Relaxed structures: amorphous Sb33Ge29Se38

A learned potential made each cell by melting and quenching, and DFT then relaxed it at 0 K.

A cell of the glass, with its volume free (Ge28Sb32Se37), relaxed in r2SCAN+rVV10:
97
Lattice="14.0843 0 0 0 14.0843 0 0 0 14.0843" pbc="T T T"
Se 0.345 0.713 0.032
Sb 3.436 12.896 0.037
Se 6.714 4.612 0.385
Se 2.813 5.562 0.471
Sb 12.172 9.096 0.62
Sb 2.044 8.956 0.785
Sb 6.636 12.556 0.76
Ge 12.321 0.991 1.05
Se 12.582 3.41 1.152
Sb 6.519 1.284 1.338
Sb 9.432 12.593 1.41
Ge 10.51 5.103 1.505
Se 8.488 7.094 1.806
Sb 0.088 10.775 1.964
Sb 3.8 1.875 2.092
Sb 4.674 4.715 2.062
Ge 12.216 6.935 2.159
Sb 9.273 9.471 2.575
Sb 9.44 0.918 2.998
Sb 0.212 3.241 3.124
Sb 0.495 6.15 3.222
Se 12.085 0.238 3.285
Sb 5.785 7.646 3.263
Se 3.719 11.019 3.286
Ge 6.028 11.776 3.274
Se 10.197 4.146 3.982
Ge 10.89 7.951 4.037
Sb 2.196 12.954 4.108
Se 6.84 3.413 4.494
Ge 4.869 1.903 4.563
Sb 3.288 8.156 4.648
Sb 7.274 9.782 4.629
Ge 6.15 13.784 4.757
Ge 12.433 3.847 4.946
Ge 6.764 5.777 5.1
Ge 9.335 6.216 5.065
Se 3.165 5.488 5.21
Se 8.509 14.028 5.226
Se 13.263 6.01 5.551
Sb 0.241 9.791 5.776
Se 10.45 11.286 5.792
Ge 11.731 9.256 5.944
Se 13.53 13.382 6.155
Ge 3.455 1.55 6.649
Se 1.399 2.853 6.639
Ge 3.167 13.147 6.604
Se 11.76 2.509 6.782
Ge 4.891 6.027 6.805
Se 5.533 12.772 6.847
Sb 4.896 8.73 7.042
Ge 13.771 1.336 7.345
Se 10.125 5.701 7.299
Sb 1.102 7.533 7.337
Ge 14.007 11.6 7.706
Ge 11.293 7.788 7.95
Ge 10.341 11.99 8.085
Se 10.205 0.252 8.586
Ge 4.701 2.572 8.59
Se 8.181 11.177 8.642
Sb 7.863 6.714 8.832
Se 7.012 2.287 8.853
Se 4.35 4.97 8.907
Sb 2.764 9.213 8.925
Sb 2.17 12.139 9.009
Se 13.317 7.397 9.148
Se 12.185 11.035 9.238
Se 14.068 0.713 9.631
Se 9.818 8.13 9.812
Se 11.402 4.426 10.011
Ge 11.757 0.535 10.373
Se 3.244 1.655 10.373
Se 5.151 12.41 10.386
Se 6.355 8.524 10.462
Sb 7.972 4.231 10.574
Sb 7.713 12.582 10.799
Sb 1.384 5.07 10.859
Sb 2.946 7.462 11.284
Ge 11.632 6.539 11.429
Sb 12.021 2.769 11.818
Ge 4.387 0.085 11.873
Se 0.624 11.338 11.923
Ge 7.373 10.172 11.986
Se 11.406 12.881 11.994
Ge 5.795 3.938 12.318
Sb 6.607 1.358 12.569
Ge 5.753 7.264 12.573
Sb 3.244 10.445 12.647
Se 9.646 5.637 12.717
Sb 0.219 8.39 12.669
Sb 3.073 3.618 12.779
Se 13.841 5.701 12.874
Se 9.681 2.302 12.976
Se 9.415 9.513 13.005
Ge 8.232 7.412 13.458
Ge 10.472 0.178 13.714
Se 5.762 9.564 13.746
Ge 0.8 12.441 14.042

A cell of the glass, with its volume free (Ge30Sb34Se39), relaxed in r2SCAN+rVV10:
103
Lattice="14.423 0 0 0 14.423 0 0 0 14.423" pbc="T T T"
Sb 11.003 11.195 0.055
Se 1.914 0.29 0.247
Sb 7.423 1.383 0.231
Se 7.319 10.012 0.306
Ge 8.402 12.31 0.398
Se 12.705 0.565 0.534
Sb 12.673 3.897 0.84
Sb 5.715 5.64 0.949
Ge 3.586 4.027 0.973
Sb 13.769 8.538 1.219
Se 1.431 5.016 1.344
Ge 1.764 7.386 1.291
Sb 4.566 10.432 1.445
Se 1.678 11.013 1.373
Sb 10.013 4.282 2.001
Sb 9.586 1.392 2.13
Se 10.066 7.698 2.076
Ge 8.301 9.244 2.32
Sb 13.929 13.598 2.42
Se 5.428 12.56 2.663
Sb 4.112 2.178 2.895
Se 11.783 12.234 3.127
Sb 6.353 4.009 3.287
Se 2.8 8.033 3.343
Se 6.396 8.31 3.414
Se 13.424 1.396 3.702
Se 8.847 10.964 3.887
Se 7.916 1.241 4.16
Se 13.463 6.225 4.37
Sb 2.456 5.812 4.761
Se 0.165 10.052 4.8
Ge 2.483 3.003 4.894
Ge 5.368 11.85 4.925
Se 11.082 3.425 4.962
Ge 7.026 9.949 5.114
Ge 12.521 11.252 5.24
Se 3.102 11.339 5.346
Sb 5.229 5.604 5.417
Sb 9.857 14.42 5.528
Sb 0.608 1.237 5.723
Sb 9.047 5.923 5.707
Ge 13.421 8.217 5.729
Se 11.288 9.256 5.824
Ge 12.527 4.853 6.185
Sb 5.884 14.114 6.166
Ge 10.127 2.262 6.88
Sb 4.303 3.304 6.878
Sb 7.412 8.015 6.933
Se 12.565 12.895 6.93
Sb 7.838 3.662 7.223
Ge 2.162 6.814 7.262
Ge 13.809 3.036 7.358
Se 10.991 6.23 7.446
Ge 2.295 12.526 7.408
Sb 3.931 8.879 7.458
Sb 8.187 13.254 7.595
Se 14.315 7.402 7.805
Se 4.628 13.18 8.294
Ge 2.881 4.825 8.592
Sb 11.985 1.569 8.664
Se 2.216 10.327 8.833
Se 1.76 1.098 9.018
Sb 9.028 9.101 8.986
Ge 1.013 3.379 9.174
Se 7.651 0.789 9.258
Ge 5.051 1.131 9.407
Se 13.189 10.492 9.473
Se 7.066 10.598 9.723
Sb 8.466 4.465 9.9
Sb 5.061 7.694 9.864
Ge 7.666 7.003 10.034
Sb 11.261 12.148 9.956
Sb 11.805 3.861 10.424
Se 11.97 6.989 10.831
Se 1.137 7.421 10.896
Sb 3.932 5.365 11.02
Ge 3.376 10.936 11.134
Sb 6.129 3.472 11.207
Ge 12.584 9.258 11.419
Se 12.585 13.734 11.537
Ge 1.971 0.567 11.575
Sb 14.395 3.546 11.623
Se 4.425 14.32 11.59
Ge 5.946 9.519 11.712
Se 1.353 12.399 11.796
Se 10.462 10.387 11.961
Ge 13.892 6.136 12.104
Se 7.372 7.559 12.339
Ge 1.981 9.099 12.363
Se 7.968 12.579 12.395
Sb 9.089 0.498 12.45
Sb 11.028 2.993 13.033
Se 3.445 2.993 13.26
Se 14.165 9.845 13.347
Ge 11.257 13.685 13.554
Ge 7.05 3.939 13.729
Se 4.6 11.988 13.736
Sb 10.287 7.372 13.845
Ge 9.331 4.822 13.878
Ge 4.353 0.786 14.048
Se 3.339 7.954 14.003
Ge 2.277 12.484 14.082
Ge 12.781 6.426 14.348

A cell of the glass, with its volume free (Ge28Sb32Se37), relaxed in r2SCAN+rVV10:
97
Lattice="13.9563 0 0 0 13.9563 0 0 0 13.9563" pbc="T T T"
Ge 3.205 1.704 0.038
Sb 9.18 12.71 0.02
Se 2.434 13.272 0.032
Sb 0.72 4.702 0.544
Se 12.154 4.79 0.451
Se 8.766 2.337 0.628
Se 9.18 6.203 0.754
Ge 5.625 10.515 0.935
Se 0.749 2.089 1.021
Ge 7.096 7.274 1.24
Se 5.66 4.32 1.33
Sb 12.461 11.352 1.27
Se 7.771 9.624 1.428
Se 0.622 8.112 1.545
Ge 6.442 1.96 1.695
Se 3.796 9.25 1.774
Se 5.827 12.716 1.77
Ge 3.468 12.975 2.112
Ge 0.295 10.08 2.83
Sb 11.701 6.492 2.866
Sb 0.546 5.901 3.219
Ge 2.652 10.905 3.187
Ge 1.344 1.65 3.348
Se 10.705 11.266 3.262
Se 3.676 1.057 3.371
Se 11.926 1.961 3.398
Sb 10.24 4.008 3.352
Ge 6.078 7.009 3.557
Sb 9.27 13.658 3.641
Sb 4.575 4.74 3.688
Se 7.377 1.945 4.08
Sb 9.679 8.813 4.286
Se 0.384 13.592 4.356
Sb 7.314 11.682 4.518
Se 8.117 6.239 4.612
Se 1.222 3.554 4.653
Sb 2.742 7.379 4.746
Ge 6.848 4.134 5.115
Sb 13.114 10.221 5.252
Sb 11.916 7.654 5.647
Sb 5.463 8.799 5.645
Ge 11.695 1.959 5.811
Sb 3.419 10.872 5.804
Se 10.387 3.974 5.973
Ge 10.03 0.13 6.206
Ge 1.385 9.185 6.189
Sb 6.07 13.58 6.337
Ge 1.073 0.293 6.613
Sb 8.615 10.199 6.612
Se 2.953 5.69 6.677
Ge 3.522 0.337 7.301
Sb 13.913 2.645 7.264
Sb 8.047 1.29 7.64
Se 3.949 2.646 7.707
Sb 10.552 12.01 7.835
Sb 6.585 4.371 7.886
Se 0.325 12.417 7.949
Sb 4.79 7.09 8.079
Se 8.737 5.778 8.157
Sb 6.106 11.622 8.424
Ge 1.045 8.38 8.52
Ge 11.052 7.823 8.702
Se 12.342 5.627 8.864
Ge 0.75 6.054 9.346
Se 10.905 1.26 9.425
Se 12.957 9.509 9.436
Ge 13.324 1.376 9.549
Ge 2.332 3.626 9.512
Sb 3.331 9.308 9.492
Sb 8.408 13.019 9.533
Sb 3.875 12.982 9.65
Se 7.001 8.52 9.763
Ge 0.559 13.229 10.344
Ge 8.068 6.341 10.445
Se 4.007 5.198 10.609
Ge 4.868 1.322 10.699
Sb 6.191 3.813 10.817
Se 10.211 7.493 11.173
Se 2.576 1.802 11.444
Se 13.333 2.942 11.471
Se 9.72 4.069 11.499
Se 12.223 12.383 11.517
Ge 11.88 5.476 11.563
Ge 11.065 2.052 11.709
Se 0.627 6.918 11.787
Ge 13.434 9.067 11.841
Sb 9.731 10.773 11.883
Ge 7.168 9.23 12.074
Sb 8.168 0.846 12.336
Sb 3.047 8.58 12.295
Se 1.266 10.528 12.416
Se 5.144 10.664 12.487
Se 5.705 0.258 12.744
Se 6.057 7.236 13.036
Ge 7.978 4.439 13.418
Sb 11.769 0.016 13.536
Sb 11.372 9.08 13.643

A cell of the glass, with its volume free (Ge30Sb34Se39), relaxed in r2SCAN+rVV10:
103
Lattice="14.2654 0 0 0 14.2654 0 0 0 14.2654" pbc="T T T"
Se 0.142 2.078 0.205
Se 3.863 2.742 0.233
Ge 10.301 4.283 0.254
Se 8.023 4.974 0.25
Sb 10.576 8.202 0.302
Se 9.045 12.394 0.542
Sb 2.412 10.247 0.675
Sb 12.24 5.997 0.9
Sb 12.564 10.22 0.913
Sb 7.466 9.815 1.215
Sb 0.397 8.242 1.268
Ge 2.023 2.3 1.768
Se 3.349 5.792 1.756
Sb 5.477 11.839 1.829
Ge 12.035 0.71 1.954
Se 0.219 12.91 2.016
Se 10.412 2.816 2.139
Ge 8.44 6.026 2.625
Se 6.557 7.737 2.726
Sb 2.677 14.145 2.838
Sb 7.966 13.123 2.965
Sb 7.893 2.242 3.125
Ge 3.094 9.502 3.15
Ge 1.966 4.392 3.191
Ge 8.993 10.627 3.324
Ge 4.206 7.281 3.392
Se 13.6 1.781 3.624
Ge 11.469 10.17 3.577
Se 5.009 1.464 3.681
Ge 11.654 5.613 3.705
Se 10.637 13.922 3.721
Se 7.094 4.508 4.027
Sb 0.049 5.945 4.278
Sb 0.749 9.021 4.313
Se 4.559 11.157 4.283
Ge 12.131 3.23 4.899
Sb 11.532 7.985 5.223
Sb 1.464 0.55 5.398
Sb 9.836 1.758 5.382
Sb 0.701 11.86 5.384
Sb 3.028 3.783 5.59
Se 8.265 9.924 5.561
Sb 12.094 11.989 5.63
Ge 5.794 9.309 5.655
Ge 5.428 0.741 5.866
Sb 4.326 6.462 5.946
Se 6.995 13.159 5.887
Sb 8.851 7.277 6.031
Ge 0.736 4.813 6.629
Sb 2.061 8.188 6.722
Se 13.492 2.87 7.005
Se 9.713 4.086 7.027
Se 3.543 14.134 7
Se 6.297 2.539 7.134
Sb 9.184 13.886 7.239
Sb 2.711 10.975 7.322
Sb 12.239 9.951 7.68
Se 5.739 10.407 7.869
Ge 13.469 13.792 7.89
Se 12.427 6.441 8.178
Ge 11.496 3.375 8.47
Ge 8.721 7.953 8.66
Ge 1.353 5.762 8.903
Sb 9.652 10.445 8.93
Sb 7.272 0.967 8.986
Sb 2.748 2.717 9.013
Se 3.711 5.19 9.008
Sb 6.011 8.061 9.048
Se 11.503 0.927 9.114
Ge 14.209 7.875 9.086
Se 12.896 11.954 9.425
Se 1.036 0.275 9.783
Se 8.344 3.104 10.036
Sb 0.981 10.614 9.971
Ge 12.178 5.056 10.194
Se 3.122 8.587 10.286
Ge 4.915 13.431 10.332
Sb 9.474 6.354 10.715
Se 4.529 1.692 10.817
Sb 0.576 4.023 10.785
Ge 2.432 12.773 10.857
Se 6.678 9.549 11.098
Ge 13.219 1.178 11.163
Se 9.285 13.916 11.338
Se 10.411 10.321 11.404
Ge 13.567 7.781 11.581
Se 5.52 5.902 11.688
Ge 4.309 10.197 11.783
Ge 11.106 8.086 11.939
Ge 9.003 1.939 11.982
Ge 3.283 6.956 12.228
Se 14.22 9.933 12.406
Sb 2.433 1.941 12.525
Se 11.033 2.997 12.628
Sb 7.406 7.36 12.656
Se 5.712 12.642 12.69
Se 12.67 13.451 12.686
Se 2.395 13.484 13.244
Ge 7.786 13.615 13.187
Sb 0.393 6.039 13.311
Se 7.474 1.646 13.786
Se 4.287 8.696 13.856
Ge 0.151 13.91 14.141

A cell of the glass, with its volume free (Ge28Sb32Se37), relaxed in r2SCAN+rVV10:
97
Lattice="14.0304 0 0 0 14.0304 0 0 0 14.0304" pbc="T T T"
Ge 11.972 2.582 0.261
Se 10.444 6.909 0.505
Se 10.993 10.971 0.556
Sb 1.752 3.778 0.747
Sb 6.497 5.745 0.657
Ge 12.704 6.233 0.945
Se 1.307 9.955 1.062
Sb 2.552 12.252 1.143
Se 5.985 12.635 1.207
Sb 5.266 2.765 1.304
Ge 9.058 5.095 1.325
Sb 8.472 13.779 1.309
Sb 5.651 8.458 1.442
Sb 0.13 13.792 1.715
Se 8.122 9.192 1.86
Se 10.834 1.352 2.109
Se 12.517 4.172 2.106
Se 3.848 0.914 2.565
Ge 7.463 1.863 2.595
Sb 2.748 5.838 2.552
Se 13.304 7.506 2.899
Ge 10.98 10.936 3.005
Sb 9.574 3.344 3.385
Sb 5.118 4.582 3.492
Sb 1.335 9.934 3.646
Sb 1.118 1.703 3.694
Se 3.139 11.815 3.655
Sb 13.315 12.056 3.762
Ge 11.388 8.596 3.88
Sb 9.191 12.506 4.276
Sb 6.735 10.858 4.512
Sb 9.157 7.288 4.591
Ge 4.306 2.105 4.717
Se 6.616 1.025 4.779
Se 12.795 1.772 4.969
Sb 1.717 4.99 5.209
Se 4.343 8.325 5.647
Se 12.811 9.023 5.814
Sb 2.196 0.398 6.1
Ge 8.429 9.456 6.081
Sb 7.005 4.837 6.217
Se 10.401 5.912 6.519
Sb 9.955 1.076 6.64
Sb 13.336 3.716 6.621
Ge 3.567 10.63 6.664
Sb 10.384 11.229 6.684
Se 5.792 11.816 6.733
Sb 13.439 13.373 6.676
Ge 7.526 2.298 6.777
Sb 1.654 7.46 6.8
Sb 3.83 4.007 7.05
Ge 12.071 7.464 7.46
Sb 1.529 2.456 8.019
Ge 4.966 8.046 8.006
Ge 7.418 8.381 8.103
Sb 8.605 13.014 8.144
Se 6.013 1.106 8.216
Sb 8.452 5.928 8.423
Se 0.298 11.487 8.425
Se 11.314 2.483 8.497
Ge 3.369 6.223 8.456
Se 13.835 6.388 8.558
Se 10.975 8.925 8.918
Ge 12.542 0.407 8.997
Se 3.781 9.82 9.071
Ge 5.775 3.18 9.545
Se 3.385 13.66 9.575
Ge 10.575 13.245 9.933
Se 8.261 2.984 10.049
Se 7.737 9.806 10.046
Ge 1.277 12.667 10.194
Se 5.806 6.235 10.572
Se 11.153 5.383 10.77
Sb 0.856 8.964 10.807
Ge 3.384 5.808 10.949
Ge 11 7.763 11.033
Se 13.916 0.43 11.07
Se 11.343 11.361 11.117
Se 0.041 4.4 11.55
Se 6.766 12.831 11.49
Ge 9.003 4.682 11.552
Sb 2.484 3.385 11.811
Ge 8.764 8.52 11.811
Se 10.435 0.625 11.931
Se 5.279 2.263 11.877
Se 1.518 11.212 12.044
Sb 4.352 13.864 11.982
Ge 7.442 6.474 12.298
Se 12.792 8.534 12.402
Ge 8.006 0.913 12.751
Sb 2.486 7.561 12.768
Ge 12.257 12.978 12.76
Se 5.37 9.472 13.085
Ge 0.598 5.748 13.419
Ge 6.792 11.388 13.448
Se 9.464 3.398 13.624
Ge 8.889 10.102 13.778

A cell of the glass, with its volume free (Ge30Sb34Se39), relaxed in r2SCAN+rVV10:
103
Lattice="14.3994 0 0 0 14.3994 0 0 0 14.3994" pbc="T T T"
Sb 4.034 2.425 0.043
Se 8.218 2.071 0.105
Ge 12.121 13.712 0.429
Ge 11.595 6.741 0.511
Se 3.327 6.547 0.62
Sb 3.556 10.287 0.827
Se 9.826 12.714 0.777
Sb 7.838 5.613 1.197
Sb 0.797 6.655 1.163
Sb 1.633 1.453 1.31
Se 13.762 10.32 1.335
Se 9.465 7.678 1.467
Ge 1.311 11.678 1.576
Sb 5.957 13.818 1.625
Se 5.253 3.523 2.133
Se 12.392 5.426 2.447
Se 10.892 1.847 2.461
Se 6.303 7.365 2.601
Sb 6.921 11.27 2.577
Sb 4.095 5.686 3.013
Sb 3.193 0.239 3.403
Sb 9.491 12.341 3.523
Ge 10.886 4.056 3.615
Sb 8.775 0.845 3.747
Se 1.538 4.023 3.671
Ge 0.948 7.728 3.791
Sb 8.294 4.639 3.944
Ge 1.498 12.624 3.904
Ge 13.106 1.552 4.011
Se 3.201 8.703 3.986
Ge 9.985 9.058 4.422
Ge 8.045 7.322 4.456
Se 13.989 9.514 4.657
Ge 5.505 11.598 4.799
Ge 3.086 10.952 4.877
Ge 2.373 2.186 5.029
Se 12.177 13.817 5.033
Se 12.127 3.351 5.495
Sb 0.504 5.648 5.495
Sb 6.027 14.053 5.753
Sb 5.081 5.138 6.15
Se 10.996 7.562 6.146
Se 9.043 10.781 6.149
Sb 14.39 13.197 6.167
Se 0.457 1.468 6.324
Ge 6.758 10.179 6.321
Sb 9.751 1.372 6.373
Ge 7.593 3.136 6.448
Se 6.638 7.792 6.409
Se 3.983 2.776 6.651
Ge 12.925 8.786 6.705
Sb 2.767 6.658 6.99
Se 9.149 4.858 7.249
Se 2.421 10.484 7.159
Se 4.024 14.072 7.444
Se 12.526 11.009 7.524
Sb 8.235 13.632 7.61
Ge 3.908 11.874 8.333
Se 13.998 7.459 8.373
Se 6.187 11.024 8.552
Ge 5.788 5.778 8.786
Sb 7.245 1.62 8.883
Sb 2.305 4.552 9.015
Sb 1.442 1.519 9.227
Ge 8.234 5.221 9.439
Ge 13.926 10.993 9.513
Se 4.465 7.669 9.629
Se 11.478 13.782 9.652
Sb 13.185 2.528 9.822
Se 4.668 3.961 9.915
Se 9.928 6.908 9.895
Ge 0.893 13.129 9.863
Sb 6.725 8.724 10.204
Ge 0.668 8.808 10.211
Sb 9.401 2.772 10.419
Se 3.039 12.102 10.499
Se 10.025 10.371 10.774
Ge 11.968 11.733 10.792
Sb 5.894 0.592 11.232
Ge 9.997 0.325 11.268
Sb 13.429 4.997 11.438
Sb 1.769 5.872 11.496
Se 2.487 1.504 11.704
Sb 7.963 13.078 11.826
Se 5.827 10.397 11.971
Se 13.325 8.442 12.139
Ge 13.506 1.456 12.241
Ge 9.562 7.013 12.23
Sb 7.183 2.961 12.325
Ge 0.341 13.7 12.294
Se 7.104 6.947 12.477
Ge 2.091 3.611 12.896
Se 2.222 9.817 13.041
Se 12.916 12.082 13.004
Se 11.298 1.078 13.228
Sb 10.101 9.471 13.241
Se 10.301 5.093 13.483
Sb 13.987 3.489 13.913
Sb 7.195 9.222 13.881
Sb 4.278 12.785 13.909
Ge 0.308 8.846 14.033
Ge 7.954 14.082 14.273
Ge 1.727 13.535 14.37
